Relaxed structures from a DFT study of these cases:
- Sb in place of one Si atom in the top plane of the Si-terminated tetragonal MoSi2(112) surface
- Sb in place of one Si atom 0.5 Å below the Si-terminated tetragonal MoSi2(112) surface
- Sb in place of one Si atom 2.5 Å below the Si-terminated tetragonal MoSi2(112) surface
- Sb in place of one Si atom 4.4 Å below the Si-terminated tetragonal MoSi2(112) surface

They can include metastable forms, forms that only their symmetry keeps from distorting, and reference structures, such as a clean host or a free molecule. Many lattices were held, and may come from another functional. Learned potentials proposed many of the starting structures, and made any amorphous part.

A slab (20 Mo, 1 Sb and 47 Si atoms), relaxed in rev-vdW-DF2 with the first 20 atoms held:
68
Lattice="9.0932 0 0 -4.5466 9.0856 0 0 0 24" pbc="T T F"
Si 2.273 3.452 5.5
Si 6.82 3.452 5.5
Si -2.273 7.995 5.5
Si 2.273 7.995 5.5
Si 0 2.289 6.172
Si 4.546 2.289 6.172
Si 0 6.832 6.172
Si 4.546 6.832 6.172
Mo 2.273 1.168 6.82
Mo 6.82 1.168 6.82
Mo -2.273 5.711 6.82
Mo 2.273 5.711 6.82
Si 0 0.047 7.468
Si 4.546 0.047 7.468
Si 0 4.59 7.468
Si 4.546 4.59 7.468
Si 2.273 3.426 8.141
Si 6.82 3.426 8.141
Si -2.273 7.969 8.141
Si 2.273 7.969 8.141
Mo 0.001 2.294 8.791
Mo 4.547 2.293 8.791
Mo 0 6.836 8.79
Mo 4.548 6.837 8.79
Si 2.274 1.164 9.403
Si 6.82 1.163 9.402
Si -2.273 5.706 9.405
Si 2.274 5.705 9.404
Si 0 0.008 10.098
Si 4.549 0.008 10.098
Si 0.003 4.548 10.097
Si 4.545 4.549 10.098
Mo 2.273 3.425 10.75
Mo 6.82 3.425 10.742
Mo -2.273 7.968 10.745
Mo 2.272 7.964 10.737
Si 0.007 2.306 11.432
Si 4.542 2.306 11.432
Si 0.001 6.845 11.431
Si 4.551 6.846 11.431
Si 6.821 1.141 12.074
Si 2.273 1.152 12.082
Si -2.274 5.684 12.083
Si 2.276 5.679 12.073
Mo -0.007 0.015 12.706
Mo 4.554 0.015 12.708
Mo 0.001 4.554 12.723
Mo 4.545 4.554 12.721
Si 6.826 3.401 13.29
Si 2.275 7.946 13.299
Si -2.266 7.95 13.304
Si 2.267 3.413 13.384
Si 0.016 2.277 14.193
Si 4.521 2.278 14.191
Si -0.009 6.843 14.209
Si 4.54 6.847 14.197
Mo 2.271 1.103 14.616
Mo 6.819 1.119 14.642
Mo -2.273 5.66 14.647
Mo 2.276 5.69 14.626
Si 4.515 0.027 15.31
Si 9.062 0.026 15.306
Si -0.006 4.571 15.3
Si 4.518 4.579 15.301
Si 6.714 3.343 15.749
Si -2.412 7.892 15.772
Si 2.148 7.885 15.782
Sb 2.206 3.325 16.4

A slab (20 Mo, 1 Sb and 47 Si atoms), relaxed in rev-vdW-DF2 with the first 20 atoms held:
68
Lattice="9.0932 0 0 -4.5466 9.0856 0 0 0 24" pbc="T T F"
Si 2.273 3.452 5.5
Si 6.82 3.452 5.5
Si -2.273 7.995 5.5
Si 2.273 7.995 5.5
Si 0 2.289 6.172
Si 4.546 2.289 6.172
Si 0 6.832 6.172
Si 4.546 6.832 6.172
Mo 2.273 1.168 6.82
Mo 6.82 1.168 6.82
Mo -2.273 5.711 6.82
Mo 2.273 5.711 6.82
Si 0 0.047 7.468
Si 4.546 0.047 7.468
Si 0 4.59 7.468
Si 4.546 4.59 7.468
Si 2.273 3.426 8.141
Si 6.82 3.426 8.141
Si -2.273 7.969 8.141
Si 2.273 7.969 8.141
Mo 0.001 2.297 8.795
Mo 4.547 2.297 8.794
Mo 0 6.833 8.802
Mo 4.547 6.835 8.792
Si 2.273 1.163 9.4
Si 6.82 1.163 9.4
Si -2.272 5.703 9.403
Si 2.273 5.703 9.403
Si 0.001 0.008 10.093
Si 4.547 0.006 10.093
Si 0 4.551 10.112
Si 4.547 4.551 10.096
Mo -2.27 7.965 10.741
Mo 2.271 7.964 10.741
Mo 2.264 3.428 10.756
Mo 6.829 3.427 10.755
Si 0.001 2.305 11.429
Si 4.547 2.305 11.417
Si 0.002 6.837 11.432
Si 4.549 6.844 11.421
Si 2.274 1.141 12.069
Si 6.821 1.141 12.068
Si -2.287 5.683 12.082
Si 2.289 5.681 12.082
Mo -0.001 0.018 12.702
Mo 4.546 0.021 12.7
Mo 4.548 4.551 12.708
Mo 0.002 4.553 12.807
Si 2.24 3.403 13.335
Si 6.853 3.404 13.328
Si -2.262 7.945 13.306
Si 2.271 7.945 13.303
Si 4.544 2.276 14.114
Si 0 2.241 14.175
Si -0.01 6.847 14.17
Si 4.539 6.878 14.164
Mo 2.29 1.089 14.627
Mo 6.8 1.089 14.626
Mo -2.312 5.67 14.628
Mo 2.318 5.67 14.63
Si 9.053 0.028 15.315
Si 4.546 4.664 15.303
Si -0.035 9.061 15.298
Si 2.626 3.249 15.798
Si 6.468 3.254 15.783
Sb 0 4.535 15.795
Si -2.481 7.875 15.802
Si 2.135 7.872 15.799

A slab (20 Mo, 1 Sb and 47 Si atoms), relaxed in rev-vdW-DF2 with the first 20 atoms held:
68
Lattice="9.0932 0 0 -4.5466 9.0856 0 0 0 24" pbc="T T F"
Si 2.273 3.452 5.5
Si 6.82 3.452 5.5
Si -2.273 7.995 5.5
Si 2.273 7.995 5.5
Si 0 2.289 6.172
Si 4.546 2.289 6.172
Si 0 6.832 6.172
Si 4.546 6.832 6.172
Mo 2.273 1.168 6.82
Mo 6.82 1.168 6.82
Mo -2.273 5.711 6.82
Mo 2.273 5.711 6.82
Si 0 0.047 7.468
Si 4.546 0.047 7.468
Si 0 4.59 7.468
Si 4.546 4.59 7.468
Si 2.273 3.426 8.141
Si 6.82 3.426 8.141
Si -2.273 7.969 8.141
Si 2.273 7.969 8.141
Mo 0 2.296 8.789
Mo 4.547 2.293 8.793
Mo 0 6.834 8.791
Mo 4.547 6.833 8.791
Si 2.274 1.161 9.402
Si 6.818 1.161 9.402
Si -2.272 5.702 9.402
Si 2.272 5.703 9.403
Si -0.001 0.004 10.094
Si 4.546 0.005 10.096
Si 4.547 4.546 10.101
Si 0 4.561 10.133
Mo 2.275 3.418 10.748
Mo -2.281 7.965 10.738
Mo 2.278 7.966 10.741
Mo 6.814 3.419 10.751
Si 0 2.291 11.402
Si 4.547 2.306 11.434
Si 0.002 6.849 11.429
Si 4.548 6.833 11.425
Si 2.274 1.138 12.075
Si 6.813 1.144 12.073
Si -2.269 5.683 12.072
Si 2.269 5.686 12.085
Mo -0.005 0.018 12.703
Mo 4.543 0.021 12.708
Mo -0.001 4.561 12.702
Mo 4.542 4.559 12.725
Si 2.291 3.424 13.291
Si 6.83 3.426 13.314
Si -2.264 7.934 13.298
Si 2.277 7.94 13.299
Si -0.035 2.239 14.066
Si -0.022 6.784 14.141
Si 4.529 2.275 14.238
Si 4.526 6.82 14.214
Mo 2.255 1.093 14.636
Mo 6.812 1.099 14.63
Mo -2.294 5.66 14.632
Mo 2.287 5.657 14.657
Si 9.022 0.029 15.299
Si 4.511 4.523 15.335
Si -0.068 9.071 15.299
Si 1.895 3.319 15.665
Si 6.78 3.331 15.744
Si -2.54 7.871 15.767
Si 2.047 7.876 15.768
Sb -0.092 4.981 16.481

A slab (20 Mo, 1 Sb and 47 Si atoms), relaxed in rev-vdW-DF2 with the first 20 atoms held:
68
Lattice="9.0932 0 0 -4.5466 9.0856 0 0 0 24" pbc="T T F"
Si 2.273 3.452 5.5
Si 6.82 3.452 5.5
Si -2.273 7.995 5.5
Si 2.273 7.995 5.5
Si 0 2.289 6.172
Si 4.546 2.289 6.172
Si 0 6.832 6.172
Si 4.546 6.832 6.172
Mo 2.273 1.168 6.82
Mo 6.82 1.168 6.82
Mo -2.273 5.711 6.82
Mo 2.273 5.711 6.82
Si 0 0.047 7.468
Si 4.546 0.047 7.468
Si 0 4.59 7.468
Si 4.546 4.59 7.468
Si 2.273 3.426 8.141
Si 6.82 3.426 8.141
Si -2.273 7.969 8.141
Si 2.273 7.969 8.141
Mo 0 2.297 8.784
Mo 4.547 2.297 8.801
Mo 0 6.832 8.792
Mo 4.547 6.832 8.789
Si 2.275 1.162 9.406
Si 6.818 1.162 9.406
Si -2.276 5.7 9.403
Si 2.275 5.7 9.403
Si 0.001 0 10.084
Si 4.547 0.014 10.099
Si 4.547 4.547 10.104
Si 0 4.551 10.128
Mo -2.274 7.967 10.743
Mo 2.273 7.967 10.742
Mo 2.261 3.425 10.762
Mo 6.832 3.426 10.762
Si 0 2.289 11.375
Si -0.001 6.841 11.378
Si 4.547 6.826 11.409
Si 4.546 2.309 11.459
Si 2.291 1.135 12.086
Si 6.801 1.134 12.086
Si -2.263 5.695 12.088
Si 2.262 5.694 12.087
Mo 4.546 4.576 12.697
Mo -0.001 9.064 12.708
Mo 4.547 9.078 12.672
Mo -0.001 4.529 12.776
Si 2.428 3.396 13.331
Si 6.664 3.396 13.332
Si 2.258 7.969 13.348
Si -2.259 7.97 13.353
Si 0 2.156 13.9
Si 0.001 6.769 13.94
Si 4.546 6.84 14.147
Mo 2.253 1.124 14.637
Mo 6.84 1.124 14.632
Si 4.547 2.405 14.559
Mo -2.29 5.728 14.638
Mo 2.289 5.728 14.636
Si 4.549 0.039 15.291
Si 0 0.09 15.276
Si 4.544 4.67 15.397
Si -1.293 3.526 15.468
Si 1.298 3.523 15.47
Si 2.537 7.945 15.842
Si -2.542 7.94 15.851
Sb 0.002 6.505 16.542

A slab (20 Mo, 1 Sb and 47 Si atoms), relaxed in rev-vdW-DF2 with the first 20 atoms held:
68
Lattice="9.0932 0 0 -4.5466 9.0856 0 0 0 24" pbc="T T F"
Si 2.273 3.452 5.5
Si 6.82 3.452 5.5
Si -2.273 7.995 5.5
Si 2.273 7.995 5.5
Si 0 2.289 6.172
Si 4.546 2.289 6.172
Si 0 6.832 6.172
Si 4.546 6.832 6.172
Mo 2.273 1.168 6.82
Mo 6.82 1.168 6.82
Mo -2.273 5.711 6.82
Mo 2.273 5.711 6.82
Si 0 0.047 7.468
Si 4.546 0.047 7.468
Si 0 4.59 7.468
Si 4.546 4.59 7.468
Si 2.273 3.426 8.141
Si 6.82 3.426 8.141
Si -2.273 7.969 8.141
Si 2.273 7.969 8.141
Mo -0.001 2.297 8.792
Mo 4.548 2.296 8.792
Mo 0.002 6.834 8.796
Mo 4.545 6.835 8.795
Si 2.273 1.166 9.397
Si 6.819 1.158 9.401
Si -2.273 5.704 9.396
Si 2.273 5.709 9.407
Si -0.002 0.011 10.096
Si 4.549 0.011 10.097
Si 4.541 4.549 10.099
Si 0.005 4.55 10.099
Mo 6.82 3.417 10.746
Mo -2.275 7.972 10.71
Mo 2.272 7.963 10.749
Mo 2.271 3.43 10.752
Si -0.007 2.31 11.439
Si 4.556 2.308 11.439
Si 0.01 6.843 11.436
Si 4.537 6.842 11.433
Si -2.275 5.592 12.044
Si 6.821 1.146 12.082
Si 2.273 1.2 12.056
Si 2.275 5.678 12.096
Mo 4.58 0.039 12.706
Mo 9.059 0.038 12.707
Mo 4.546 4.549 12.727
Mo -0.001 4.554 12.732
Si 2.272 3.408 13.345
Si 6.82 3.384 13.346
Si 2.267 7.937 13.322
Sb -2.27 7.909 13.422
Si -0.016 2.286 14.214
Si 4.545 2.283 14.22
Si 4.487 6.78 14.324
Si 0.045 6.778 14.358
Mo 6.822 1.088 14.663
Mo 2.271 1.165 14.683
Mo -2.282 5.581 14.708
Mo 2.275 5.638 14.668
Si 4.5 0 15.341
Si 9.085 0.012 15.327
Si 4.511 4.497 15.342
Si -0.032 4.497 15.352
Si 2.165 7.871 15.834
Si 2.152 3.346 15.869
Si 6.682 3.287 15.86
Si -2.515 7.843 16.175

A slab (20 Mo, 1 Sb and 47 Si atoms), relaxed in rev-vdW-DF2 with the first 20 atoms held:
68
Lattice="9.0932 0 0 -4.5466 9.0856 0 0 0 24" pbc="T T F"
Si 2.273 3.452 5.5
Si 6.82 3.452 5.5
Si -2.273 7.995 5.5
Si 2.273 7.995 5.5
Si 0 2.289 6.172
Si 4.546 2.289 6.172
Si 0 6.832 6.172
Si 4.546 6.832 6.172
Mo 2.273 1.168 6.82
Mo 6.82 1.168 6.82
Mo -2.273 5.711 6.82
Mo 2.273 5.711 6.82
Si 0 0.047 7.468
Si 4.546 0.047 7.468
Si 0 4.59 7.468
Si 4.546 4.59 7.468
Si 2.273 3.426 8.141
Si 6.82 3.426 8.141
Si -2.273 7.969 8.141
Si 2.273 7.969 8.141
Mo -0.001 2.296 8.791
Mo 4.548 2.297 8.791
Mo 0.002 6.834 8.794
Mo 4.546 6.835 8.795
Si 2.273 1.166 9.397
Si 6.82 1.158 9.401
Si -2.274 5.704 9.397
Si 2.274 5.709 9.407
Si -0.002 0.011 10.097
Si 4.549 0.011 10.095
Si 0.006 4.55 10.098
Si 4.542 4.551 10.099
Mo 6.82 3.418 10.745
Mo -2.273 7.972 10.71
Mo 2.273 7.963 10.748
Mo 2.274 3.43 10.75
Si -0.008 2.309 11.438
Si 4.555 2.312 11.439
Si 0.008 6.843 11.433
Si 4.536 6.846 11.437
Si -2.273 5.594 12.045
Si 6.819 1.147 12.083
Si 2.275 1.202 12.054
Si 2.273 5.679 12.097
Mo 4.58 0.037 12.704
Mo 9.059 0.042 12.705
Mo -0.001 4.551 12.727
Mo 4.545 4.554 12.729
Si 2.274 3.408 13.345
Si 6.822 3.386 13.347
Si 2.275 7.939 13.321
Sb -2.279 7.912 13.423
Si -0.011 2.284 14.223
Si 4.551 2.29 14.215
Si 0.056 6.779 14.324
Si 4.498 6.78 14.357
Mo 6.816 1.091 14.662
Mo 2.277 1.168 14.682
Mo -2.271 5.584 14.706
Mo 2.269 5.639 14.671
Si 0.046 0.003 15.34
Si 4.551 0.01 15.324
Si -0.012 4.495 15.343
Si 4.53 4.497 15.347
Si 2.37 7.876 15.83
Si 2.214 3.348 15.871
Si 6.754 3.295 15.862
Si -2.047 7.844 16.18

A slab (20 Mo, 1 Sb and 47 Si atoms), relaxed in rev-vdW-DF2 with the first 20 atoms held:
68
Lattice="9.0932 0 0 -4.5466 9.0856 0 0 0 24" pbc="T T F"
Si 2.273 3.452 5.5
Si 6.82 3.452 5.5
Si -2.273 7.995 5.5
Si 2.273 7.995 5.5
Si 0 2.289 6.172
Si 4.546 2.289 6.172
Si 0 6.832 6.172
Si 4.546 6.832 6.172
Mo 2.273 1.168 6.82
Mo 6.82 1.168 6.82
Mo -2.273 5.711 6.82
Mo 2.273 5.711 6.82
Si 0 0.047 7.468
Si 4.546 0.047 7.468
Si 0 4.59 7.468
Si 4.546 4.59 7.468
Si 2.273 3.426 8.141
Si 6.82 3.426 8.141
Si -2.273 7.969 8.141
Si 2.273 7.969 8.141
Mo -0.001 2.296 8.791
Mo 4.549 2.294 8.79
Mo -0.001 6.836 8.795
Mo 4.548 6.837 8.786
Si 2.275 1.16 9.4
Si 6.818 1.158 9.4
Si -2.27 5.705 9.4
Si 2.27 5.708 9.403
Si 0.001 0.016 10.094
Si 4.547 0.006 10.103
Si 4.543 4.544 10.095
Si 0.002 4.553 10.1
Mo 2.276 3.429 10.743
Mo 6.815 3.422 10.748
Mo -2.271 7.966 10.748
Mo 2.27 7.961 10.739
Si -0.004 2.315 11.434
Si 4.554 2.29 11.428
Si 4.553 6.843 11.374
Si -0.002 6.852 11.453
Si 6.828 1.146 12.076
Si 2.267 1.183 12.061
Si -2.267 5.619 12.058
Si 2.252 5.675 12.078
Mo 4.592 0.042 12.713
Mo 9.057 0.023 12.686
Mo 0.003 4.553 12.723
Mo 4.531 4.558 12.723
Si 2.272 3.407 13.338
Si 6.816 3.392 13.348
Si 2.248 7.944 13.307
Sb -2.252 7.93 13.596
Si 4.437 6.79 13.948
Si -0.024 2.301 14.173
Si 4.553 2.251 14.193
Si 0.045 6.781 14.407
Mo 6.846 1.081 14.654
Mo 2.261 1.228 14.655
Mo -2.326 5.508 14.691
Mo 2.31 5.658 14.685
Si 4.495 4.447 15.333
Si -0.055 4.519 15.341
Si 4.452 0.038 15.406
Si 0.053 0.066 15.357
Si 2.118 7.912 15.811
Si 6.674 3.242 15.864
Si 2.081 3.362 15.869
Si 4.705 6.784 16.313

A slab (20 Mo, 1 Sb and 47 Si atoms), relaxed in rev-vdW-DF2 with the first 20 atoms held:
68
Lattice="9.0932 0 0 -4.5466 9.0856 0 0 0 24" pbc="T T F"
Si 2.273 3.452 5.5
Si 6.82 3.452 5.5
Si -2.273 7.995 5.5
Si 2.273 7.995 5.5
Si 0 2.289 6.172
Si 4.546 2.289 6.172
Si 0 6.832 6.172
Si 4.546 6.832 6.172
Mo 2.273 1.168 6.82
Mo 6.82 1.168 6.82
Mo -2.273 5.711 6.82
Mo 2.273 5.711 6.82
Si 0 0.047 7.468
Si 4.546 0.047 7.468
Si 0 4.59 7.468
Si 4.546 4.59 7.468
Si 2.273 3.426 8.141
Si 6.82 3.426 8.141
Si -2.273 7.969 8.141
Si 2.273 7.969 8.141
Mo 0 2.299 8.773
Mo 4.547 2.291 8.803
Mo 0 6.841 8.802
Mo 4.547 6.828 8.793
Si 2.282 1.16 9.407
Si 6.811 1.16 9.407
Si -2.28 5.711 9.409
Si 2.28 5.711 9.409
Si 4.547 0.002 10.106
Si 0.001 4.614 10.08
Si 4.546 4.559 10.101
Si 4.546 9.009 10.057
Mo 2.307 3.446 10.752
Mo 6.784 3.446 10.752
Mo -2.274 7.967 10.764
Mo 2.272 7.967 10.764
Si 4.547 2.308 11.446
Sb 0 2.265 11.509
Si 4.547 6.828 11.459
Si 0 6.852 11.46
Si 2.368 1.095 12.136
Si 6.725 1.094 12.137
Si -2.278 5.684 12.104
Si 2.277 5.683 12.104
Mo 4.546 4.547 12.733
Mo -0.001 4.611 12.756
Mo 4.544 9.013 12.772
Mo -0.002 9.077 12.75
Si 2.279 3.407 13.362
Si 6.813 3.407 13.361
Si -2.284 7.92 13.356
Si 2.288 7.92 13.355
Si -0.012 6.839 14.247
Si 4.537 6.807 14.239
Si 4.541 2.293 14.256
Si -0.006 2.309 14.462
Mo 2.271 1.104 14.675
Mo 6.818 1.102 14.677
Mo -2.272 5.641 14.679
Mo 2.27 5.639 14.678
Si 4.531 4.543 15.335
Si 4.509 0.005 15.358
Si -0.012 4.566 15.365
Si 4.509 9.053 15.366
Si 2.257 3.327 15.879
Si 6.703 3.322 15.874
Si -2.417 7.863 15.857
Si 2.102 7.859 15.852
